Relaxed structures from a DFT study of these cases:
- F in place of one Ru atom 0.2 Å below the Ru/Si-terminated CsCl-type RuSi(110) surface
- F in place of one Ru atom 2.2 Å below the Ru/Si-terminated CsCl-type RuSi(110) surface
- F in place of one Ru atom 4.2 Å below the Ru/Si-terminated CsCl-type RuSi(110) surface

They can include metastable forms, forms that only their symmetry keeps from distorting, and reference structures, such as a clean host or a free molecule. Many lattices were held, and may come from another functional. Learned potentials proposed many of the starting structures, and made any amorphous part.

A slab (1 F, 35 Ru and 36 Si atoms), relaxed in rev-vdW-DF2 with the first 24 atoms held:
72
Lattice="8.7915 0 0 -2.9305 8.2887 0 0 0 23.9" pbc="T T F"
Ru 4.396 0 5.5
Si 1.954 0.691 5.5
Ru -0.488 1.381 5.5
Si 5.861 2.072 5.5
Ru 3.419 2.763 5.5
Si 0.977 3.454 5.5
Ru -1.465 4.144 5.5
Si 4.884 4.835 5.5
Ru 2.442 5.526 5.5
Si 0 6.216 5.5
Ru -2.442 6.907 5.5
Si 3.907 7.598 5.5
Si 0 0 7.572
Ru 6.349 0.691 7.572
Si 3.907 1.381 7.572
Ru 1.465 2.072 7.572
Si -0.977 2.763 7.572
Ru 5.373 3.454 7.572
Si 2.93 4.144 7.572
Ru 0.488 4.835 7.572
Si -1.954 5.526 7.572
Ru 4.396 6.216 7.572
Si 1.954 6.907 7.572
Ru -0.489 7.598 7.572
Ru 4.407 0.005 9.633
Si 1.947 0.697 9.645
Ru 8.292 1.377 9.627
Si 5.863 2.073 9.642
Ru 3.428 2.767 9.635
Ru 7.325 4.141 9.635
Si 4.885 4.836 9.639
Ru 2.435 5.524 9.635
Ru -2.44 6.905 9.619
Si 3.913 7.598 9.639
Si 0.974 3.446 9.65
Si -0.004 6.218 9.654
Si 0.018 0.006 11.721
Ru 6.369 0.699 11.727
Si 3.878 1.373 11.719
Ru 1.449 2.071 11.673
Si -0.966 2.769 11.741
Ru 5.376 3.452 11.722
Si 2.917 4.143 11.727
Ru 0.473 4.829 11.715
Si -1.948 5.52 11.718
Ru 4.408 6.221 11.684
Si 1.951 6.915 11.704
Ru -0.486 7.594 11.681
Ru 4.359 0.01 13.719
Ru 3.34 2.748 13.724
Ru 2.455 5.542 13.695
Ru -2.416 6.92 13.716
Ru -0.409 1.421 13.802
Si 5.817 2.053 13.81
Ru -1.452 4.128 13.807
Si 4.905 4.832 13.815
Si 0.008 6.24 13.807
Si 3.905 7.569 13.791
Si 1 3.441 13.935
Si 1.94 0.761 13.978
Ru 6.375 0.606 15.724
Ru 4.428 6.201 15.738
Ru 5.267 3.39 15.761
Si 2.934 4.24 15.817
Ru 0.582 4.959 15.761
Ru -0.503 7.59 15.789
Si 3.959 1.259 15.926
Si 7.577 2.652 15.857
Si -2.898 8.215 15.86
Si 6.802 5.495 15.955
Si 1.982 6.91 16.058
F -0.151 3.035 17.094

A slab (1 F, 35 Ru and 36 Si atoms), relaxed in rev-vdW-DF2 with the first 24 atoms held:
72
Lattice="8.7915 0 0 -2.9305 8.2887 0 0 0 23.9" pbc="T T F"
Ru 4.396 0 5.5
Si 1.954 0.691 5.5
Ru -0.488 1.381 5.5
Si 5.861 2.072 5.5
Ru 3.419 2.763 5.5
Si 0.977 3.454 5.5
Ru -1.465 4.144 5.5
Si 4.884 4.835 5.5
Ru 2.442 5.526 5.5
Si 0 6.216 5.5
Ru -2.442 6.907 5.5
Si 3.907 7.598 5.5
Si 0 0 7.572
Ru 6.349 0.691 7.572
Si 3.907 1.381 7.572
Ru 1.465 2.072 7.572
Si -0.977 2.763 7.572
Ru 5.373 3.454 7.572
Si 2.93 4.144 7.572
Ru 0.488 4.835 7.572
Si -1.954 5.526 7.572
Ru 4.396 6.216 7.572
Si 1.954 6.907 7.572
Ru -0.489 7.598 7.572
Si 1.956 0.701 9.648
Ru 8.299 1.378 9.628
Si 5.857 2.072 9.64
Ru 3.425 2.765 9.619
Si 0.983 3.45 9.648
Ru 7.32 4.142 9.633
Si 4.878 4.831 9.64
Ru 2.448 5.529 9.632
Ru 6.349 6.905 9.639
Si 3.908 7.596 9.639
Ru 1.467 8.288 9.633
Si 0.003 6.22 9.656
Si 0.026 0.009 11.716
Ru 6.362 0.688 11.705
Si 3.895 1.376 11.721
Ru 1.477 2.08 11.671
Si -0.963 2.769 11.716
Ru 5.342 3.437 11.707
Si 2.913 4.135 11.742
Ru 0.486 4.838 11.689
Si -1.953 5.534 11.704
Ru 4.39 6.21 11.718
Si 1.954 6.9 11.727
Ru -0.474 7.604 11.711
Ru -0.415 1.412 13.717
Ru 7.308 4.15 13.69
Ru -2.423 6.932 13.736
Ru 4.413 0.015 13.751
Si 5.876 2.054 13.8
Ru 3.329 2.747 13.789
Si 4.919 4.846 13.799
Ru 2.396 5.5 13.767
Si -0.022 6.231 13.814
Si 3.903 7.581 13.812
Si 0.964 3.423 13.934
Si 1.935 0.755 13.971
Ru 6.498 0.694 15.748
Ru 5.363 3.393 15.727
Ru 4.386 6.199 15.741
Si 7.774 2.8 15.8
Si 3.103 4.158 15.844
Ru 0.319 4.854 15.759
Ru -0.449 7.62 15.785
Si 4.04 1.273 15.923
Si -2.86 8.208 15.926
Si 6.78 5.527 15.989
Si 1.99 6.943 15.953
F 2.091 3.81 17.131

A slab (1 F, 35 Ru and 36 Si atoms), relaxed in rev-vdW-DF2 with the first 24 atoms held:
72
Lattice="8.7915 0 0 -2.9305 8.2887 0 0 0 23.9" pbc="T T F"
Ru 4.396 0 5.5
Si 1.954 0.691 5.5
Ru -0.488 1.381 5.5
Si 5.861 2.072 5.5
Ru 3.419 2.763 5.5
Si 0.977 3.454 5.5
Ru -1.465 4.144 5.5
Si 4.884 4.835 5.5
Ru 2.442 5.526 5.5
Si 0 6.216 5.5
Ru -2.442 6.907 5.5
Si 3.907 7.598 5.5
Si 0 0 7.572
Ru 6.349 0.691 7.572
Si 3.907 1.381 7.572
Ru 1.465 2.072 7.572
Si -0.977 2.763 7.572
Ru 5.373 3.454 7.572
Si 2.93 4.144 7.572
Ru 0.488 4.835 7.572
Si -1.954 5.526 7.572
Ru 4.396 6.216 7.572
Si 1.954 6.907 7.572
Ru -0.489 7.598 7.572
Ru 8.296 1.372 9.619
Si 5.877 2.065 9.647
Ru 3.426 2.759 9.627
Si 0.965 3.439 9.646
Ru -1.462 4.136 9.645
Si 4.883 4.832 9.641
Ru 2.435 5.512 9.623
Si 0.006 6.218 9.641
Ru -2.432 6.902 9.619
Ru 1.475 8.286 9.62
Si 1.949 0.691 9.65
Si 3.911 7.598 9.651
Si 8.781 0.025 11.699
Ru 6.345 0.697 11.703
Si 3.89 1.374 11.723
Ru 1.442 2.074 11.676
Ru 5.378 3.453 11.735
Si 2.919 4.14 11.723
Ru 0.48 4.841 11.736
Si -1.956 5.531 11.668
Ru 4.399 6.207 11.668
Si 1.979 6.927 11.715
Ru -0.466 7.6 11.683
Si -1.015 2.885 11.886
Ru -2.465 7 13.645
Ru 4.397 0.021 13.748
Ru 8.284 1.425 13.725
Ru 3.348 2.742 13.71
Ru 2.491 5.553 13.72
Si 1.963 0.648 13.809
Si 5.917 2.088 13.832
Si 0.922 3.431 13.843
Si 4.822 4.698 13.827
Si 0.138 6.198 13.822
Si 3.932 7.556 13.804
F -1.692 4.795 14.246
Ru 4.549 6.105 15.732
Ru -0.529 7.443 15.737
Ru 6.389 0.589 15.759
Ru 1.47 1.968 15.771
Ru 5.294 3.251 15.81
Ru 0.671 4.767 15.813
Si 3.88 1.225 15.948
Si 2.982 4.06 15.916
Si 2.021 6.864 15.909
Si 5.878 8.225 15.938
Si -0.939 2.663 15.969
Si 6.931 5.238 16.028

A slab (1 F, 35 Ru and 36 Si atoms), relaxed in rev-vdW-DF2 with the first 24 atoms held:
72
Lattice="8.7915 0 0 -2.9305 8.2887 0 0 0 23.9" pbc="T T F"
Ru 4.396 0 5.5
Si 1.954 0.691 5.5
Ru -0.488 1.381 5.5
Si 5.861 2.072 5.5
Ru 3.419 2.763 5.5
Si 0.977 3.454 5.5
Ru -1.465 4.144 5.5
Si 4.884 4.835 5.5
Ru 2.442 5.526 5.5
Si 0 6.216 5.5
Ru -2.442 6.907 5.5
Si 3.907 7.598 5.5
Si 0 0 7.572
Ru 6.349 0.691 7.572
Si 3.907 1.381 7.572
Ru 1.465 2.072 7.572
Si -0.977 2.763 7.572
Ru 5.373 3.454 7.572
Si 2.93 4.144 7.572
Ru 0.488 4.835 7.572
Si -1.954 5.526 7.572
Ru 4.396 6.216 7.572
Si 1.954 6.907 7.572
Ru -0.489 7.598 7.572
Ru 4.405 0.018 9.634
Ru 8.293 1.387 9.63
Si 5.861 2.068 9.647
Ru 3.381 2.76 9.62
Si 0.976 3.451 9.649
Ru -1.464 4.16 9.643
Si 4.886 4.845 9.639
Ru 2.455 5.543 9.602
Si -0.003 6.225 9.639
Ru -2.439 6.915 9.623
Si 1.943 0.691 9.658
Si 3.917 7.6 9.654
Ru 6.361 0.728 11.745
Si 3.899 1.346 11.714
Ru 1.403 2.093 11.739
Si 7.792 2.813 11.722
Ru 5.322 3.467 11.664
Si 2.932 4.127 11.714
Ru 0.529 4.889 11.682
Ru 4.4 6.232 11.678
Si 1.985 6.902 11.725
Ru -0.49 7.613 11.681
Si -2.917 8.255 11.72
Si -1.927 5.453 11.785
F -1.174 3.322 13.531
Ru 3.432 2.68 13.715
Ru 2.527 5.474 13.731
Ru -2.387 6.769 13.717
Ru 1.455 8.177 13.742
Si 1.978 0.628 13.836
Ru 8.367 1.153 13.781
Si 5.758 1.95 13.847
Si 1.097 3.473 13.838
Si 4.996 4.757 13.83
Si -0.039 6.071 13.836
Si 3.926 7.527 13.841
Ru 6.348 0.658 15.776
Ru 1.45 2.062 15.759
Ru 5.393 3.366 15.764
Ru 0.544 4.784 15.777
Si -1.899 5.372 15.799
Ru 4.455 6.169 15.774
Ru -0.505 7.533 15.773
Si 3.877 1.301 15.922
Si 2.997 4.097 15.906
Si 1.984 6.851 15.915
Si -2.927 8.282 15.948
Si -0.947 2.68 16.222

A slab (1 F, 35 Ru and 36 Si atoms), relaxed in rev-vdW-DF2 with the first 24 atoms held:
72
Lattice="8.7915 0 0 -2.9305 8.2887 0 0 0 23.9" pbc="T T F"
Ru 4.396 0 5.5
Si 1.954 0.691 5.5
Ru -0.488 1.381 5.5
Si 5.861 2.072 5.5
Ru 3.419 2.763 5.5
Si 0.977 3.454 5.5
Ru -1.465 4.144 5.5
Si 4.884 4.835 5.5
Ru 2.442 5.526 5.5
Si 0 6.216 5.5
Ru -2.442 6.907 5.5
Si 3.907 7.598 5.5
Si 0 0 7.572
Ru 6.349 0.691 7.572
Si 3.907 1.381 7.572
Ru 1.465 2.072 7.572
Si -0.977 2.763 7.572
Ru 5.373 3.454 7.572
Si 2.93 4.144 7.572
Ru 0.488 4.835 7.572
Si -1.954 5.526 7.572
Ru 4.396 6.216 7.572
Si 1.954 6.907 7.572
Ru -0.489 7.598 7.572
Ru 4.39 0 9.614
Si 1.949 0.691 9.648
Ru 8.297 1.385 9.625
Si 5.871 2.066 9.639
Ru 3.43 2.772 9.621
Si 0.972 3.444 9.64
Ru -1.464 4.146 9.644
Si 4.891 4.844 9.641
Ru 2.435 5.524 9.627
Si -0.01 6.22 9.64
Ru -2.438 6.905 9.621
Si 3.91 7.6 9.648
Ru 6.329 0.689 11.677
Si 3.898 1.36 11.711
Ru 1.469 2.081 11.667
Ru 5.391 3.452 11.718
Si 2.93 4.134 11.715
Ru 0.475 4.828 11.723
Ru 4.411 6.217 11.677
Si 1.97 6.917 11.713
Ru -0.489 7.592 11.684
Si -2.925 8.274 11.699
Si -0.995 2.824 11.806
Si -1.927 5.448 11.792
Ru 8.317 1.32 13.631
Ru 3.405 2.733 13.702
Ru 2.486 5.507 13.696
Ru -2.405 6.829 13.702
Ru 1.46 8.261 13.725
Si 1.954 0.707 13.802
Si 5.915 2.151 13.811
Si 0.872 3.479 13.816
Si 4.95 4.822 13.805
Si -0.021 6.176 13.81
Si 3.889 7.598 13.801
Ru 6.366 0.763 15.723
Ru 1.387 2.117 15.725
Ru 5.361 3.478 15.731
Ru 0.51 4.881 15.737
Ru 4.418 6.257 15.732
Ru -0.528 7.621 15.741
Si 2.95 4.156 15.845
Si -1.919 5.455 15.839
Si 8.755 0.096 15.941
Si 3.851 1.397 15.859
Si 1.976 6.953 15.875
Si -1.01 2.882 16.478
F -1.012 2.879 18.123

A slab (1 F, 35 Ru and 36 Si atoms), relaxed in rev-vdW-DF2 with the first 24 atoms held:
72
Lattice="8.7915 0 0 -2.9305 8.2887 0 0 0 23.9" pbc="T T F"
Ru 4.396 0 5.5
Si 1.954 0.691 5.5
Ru -0.488 1.381 5.5
Si 5.861 2.072 5.5
Ru 3.419 2.763 5.5
Si 0.977 3.454 5.5
Ru -1.465 4.144 5.5
Si 4.884 4.835 5.5
Ru 2.442 5.526 5.5
Si 0 6.216 5.5
Ru -2.442 6.907 5.5
Si 3.907 7.598 5.5
Si 0 0 7.572
Ru 6.349 0.691 7.572
Si 3.907 1.381 7.572
Ru 1.465 2.072 7.572
Si -0.977 2.763 7.572
Ru 5.373 3.454 7.572
Si 2.93 4.144 7.572
Ru 0.488 4.835 7.572
Si -1.954 5.526 7.572
Ru 4.396 6.216 7.572
Si 1.954 6.907 7.572
Ru -0.489 7.598 7.572
Ru 4.38 0.011 9.637
Ru 8.297 1.389 9.618
Si 5.886 2.079 9.639
Ru 3.422 2.779 9.613
Si 0.963 3.47 9.625
Ru -1.47 4.166 9.64
Si 4.875 4.823 9.643
Ru 2.426 5.532 9.622
Ru -2.444 6.921 9.64
Si 3.904 7.595 9.642
Si 1.964 0.643 9.714
Si -0.029 6.306 9.762
Si 3.96 1.427 11.64
Ru 1.441 2.136 11.634
Ru 6.359 0.673 11.691
Si 7.823 2.719 11.71
Ru 5.384 3.452 11.708
Si 2.944 4.103 11.713
Ru 0.457 4.892 11.709
Si -1.899 5.573 11.718
Ru 4.38 6.184 11.682
Si 2.006 6.839 11.699
Si 5.878 8.214 11.697
F -0.328 7.954 12.47
Ru -0.399 1.227 13.691
Ru 3.44 2.57 13.714
Ru 7.361 3.976 13.737
Ru 2.452 5.353 13.736
Si 1.919 0.653 13.846
Si 5.877 1.974 13.828
Ru 6.269 6.682 13.777
Ru 1.613 8.142 13.772
Si 0.987 3.353 13.863
Si 4.858 4.726 13.856
Si -0.011 6.009 13.89
Si 3.941 7.479 13.857
Ru -0.478 7.529 15.691
Ru 6.432 0.637 15.764
Ru 1.479 1.994 15.795
Ru 5.352 3.367 15.764
Ru 0.465 4.738 15.822
Ru 4.299 6.102 15.835
Si 3.934 1.278 15.943
Si 7.813 2.695 15.932
Si 5.875 8.156 15.945
Si 2.913 4.046 15.968
Si 6.801 5.464 15.968
Si 1.943 6.859 15.951
